Relaxed point defects in Cs8S11 (Pm)

Each is one defect in a periodic cell, named by the atoms that it adds and removes. Nearby atoms may have rearranged, and its site needn't be the most stable one. Unless it was free, the lattice is the bulk crystal's, which may come from another functional.

One interstitial H atom (Cs24HS33, charge +1), loosely relaxed in r2SCAN+rVV10:
58
Lattice="-0.1047 -7.3758 8.2921 -10.722 -7.3758 0.0658 10.8267 -7.3758 -8.3579" pbc="T T T"
Cs 1.188 -14.664 -5.216
S 3.177 -10.998 -5.235
Cs 6.554 -10.877 -5.013
S -1.881 -13.703 -4.258
S 8.913 -8.444 -4.284
S 3.679 -12.651 -4.081
S 3.556 -9.331 -4.055
S 3.632 -5.361 -4.025
H 8.683 -13.228 -3.149
Cs 0.77 -18.228 -2.696
Cs 0.646 -11.019 -2.717
Cs 6.068 -7.372 -2.583
Cs 5.757 -14.775 -2.459
S 2.358 -14.752 -1.08
Cs -0.981 -14.724 -1.092
S 7.74 -11.051 -1.126
Cs -0.984 -7.402 -1.076
Cs 4.369 -10.972 -0.992
S 2.349 -7.384 -0.969
Cs -6.316 -11.078 -0.876
S -2.959 -11.023 -0.933
S -2.967 -3.72 -0.902
S 1.781 -20.414 0.015
S 1.872 -13.056 0.016
S 7.226 -12.709 0.01
S -3.412 -16.787 0.129
S 7.168 -16.797 0.108
S 1.919 -16.422 0.077
S 1.819 -9.063 0.138
S -8.832 -9.019 0.12
S -3.438 -12.715 0.167
S 1.865 -5.709 0.168
S -3.427 -9.398 0.274
S -3.375 -5.353 0.311
Cs -0.695 -18.407 1.556
Cs -5.936 -14.781 1.635
Cs 4.717 -14.678 1.553
Cs -0.645 -11.169 1.577
Cs -6.034 -7.358 1.557
Cs -0.613 -3.556 1.575
Cs 0.984 -14.711 3.004
S -7.636 -11.1 3.099
S 3.112 -11.072 3.093
Cs 1.014 -7.439 3.107
Cs -4.172 -18.44 3.395
Cs -4.222 -11.13 3.363
S -2.222 -6.374 3.95
S -2.031 -15.777 4.074
S -2.005 -13.66 4.135
S -7.169 -9.432 4.247
S -7.262 -12.752 4.3
S 3.524 -9.407 4.268
S -2.073 -8.391 4.354
Cs 0.645 -11.187 5.637
Cs -4.782 -14.752 5.844
S -8.533 -14.714 7.248
Cs -6.43 -11.168 7.379
Cs -1.117 -7.452 7.518

One interstitial H atom (Cs24HS33, charge -1), relaxed in r2SCAN+rVV10:
58
Lattice="-0.1047 -7.3758 8.2921 -10.722 -7.3758 0.0658 10.8267 -7.3758 -8.3579" pbc="T T T"
Cs 1.045 -14.881 -5.275
S 3.135 -11.069 -5.173
Cs 6.567 -11.005 -5.016
S 8.757 -8.377 -4.224
S -1.846 -13.639 -4.058
S 3.499 -12.765 -4.034
S 3.597 -9.429 -3.979
S 3.662 -5.373 -4.034
Cs 0.711 -18.488 -2.711
Cs 6.162 -14.764 -2.65
Cs 0.612 -11.072 -2.669
Cs 6.02 -7.389 -2.5
Cs -0.976 -14.88 -0.998
S 2.381 -14.806 -1.05
S -2.949 -11.222 -0.956
Cs 4.4 -11.145 -0.964
S 7.763 -10.991 -1.036
S 2.354 -7.412 -1.037
Cs -6.293 -11.065 -0.884
Cs -1.039 -7.285 -0.894
S 1.831 -20.546 0.033
S 7.378 -12.735 0.019
S 7.192 -16.642 0.054
S 1.97 -16.499 0.086
S 1.851 -13.132 0.076
S -8.95 -9.157 0.064
S 1.863 -9.079 0.111
S 1.924 -5.714 0.087
S -3.372 -9.529 0.165
S -3.499 -16.789 0.273
S -3.444 -12.833 0.258
S -3.651 -5.751 0.648
Cs -0.962 -3.669 1.319
Cs 4.82 -14.765 1.527
Cs -0.639 -18.527 1.556
Cs -5.971 -14.795 1.644
Cs -0.628 -11.131 1.569
H -3.253 -6.676 1.569
Cs -6.169 -7.666 1.687
Cs 1.063 -14.815 3.047
S 3.129 -11.077 3.101
Cs 1.095 -7.285 3.105
S -7.541 -11.069 3.223
Cs -4.154 -18.439 3.416
S -2.165 -7.854 3.393
Cs -4.071 -10.954 3.512
S -1.915 -13.74 4.15
S -1.785 -5.915 4.142
S -1.913 -15.86 4.22
S -7.019 -12.753 4.319
S 3.512 -9.419 4.293
S -7.261 -9.448 4.489
Cs 0.549 -11.207 5.592
Cs -4.705 -14.722 5.914
S -2.957 -10.358 6.748
Cs -1.119 -7.534 7.02
S -8.481 -14.848 7.275
Cs -6.225 -11.226 7.516

One interstitial H atom (Cs24HS33, atomic moments summing to 0.6 μB), loosely relaxed in r2SCAN+rVV10:
58
Lattice="-0.1047 -7.3758 8.2921 -10.722 -7.3758 0.0658 10.8267 -7.3758 -8.3579" pbc="T T T"
Cs 1.068 -14.851 -5.266
S 3.158 -11.052 -5.198
Cs 6.541 -10.982 -4.952
S 8.733 -8.388 -4.298
S -1.874 -13.657 -4.111
S 3.53 -12.742 -4.052
S 3.668 -5.383 -4.052
S 3.597 -9.408 -4.004
Cs 0.748 -18.465 -2.701
Cs 0.628 -11.069 -2.68
Cs 6.026 -14.691 -2.607
Cs 6.02 -7.385 -2.502
Cs -0.967 -14.873 -1.059
S 2.392 -14.824 -1.072
Cs 4.392 -11.099 -0.956
S 7.755 -11.038 -1.03
S 2.349 -7.422 -1.011
S -2.937 -11.192 -0.919
Cs -6.288 -11.082 -0.865
Cs -1.019 -7.345 -0.925
S 1.879 -20.526 0.034
S 7.267 -16.685 0.002
S 1.867 -13.146 0.044
S 1.975 -16.509 0.073
S 7.328 -12.736 0.084
S -8.937 -9.129 0.064
S 1.845 -9.094 0.121
S 1.915 -5.732 0.126
S -3.461 -16.803 0.246
S -3.376 -9.522 0.229
S -3.428 -12.832 0.253
S -3.581 -5.658 0.623
Cs -0.82 -3.661 1.383
H -3.25 -6.627 1.517
Cs -0.633 -18.509 1.571
Cs 4.782 -14.763 1.552
Cs -0.608 -11.203 1.574
Cs -5.96 -14.816 1.654
Cs -6.192 -7.622 1.664
Cs 1.034 -14.811 3.038
S 3.136 -11.076 3.099
Cs 1.074 -7.369 3.114
S -7.57 -11.083 3.199
Cs -4.153 -18.428 3.424
Cs -4.127 -11.039 3.436
S -2.265 -7.938 3.521
S -1.955 -15.817 4.211
S -1.936 -13.704 4.198
S -1.856 -6.024 4.164
S -7.09 -12.764 4.321
S 3.523 -9.427 4.304
S -7.237 -9.456 4.447
Cs 0.628 -11.257 5.598
Cs -4.729 -14.759 5.929
S -2.912 -10.316 6.698
Cs -1.076 -7.377 7.095
S -8.473 -14.831 7.258
Cs -6.256 -11.221 7.468
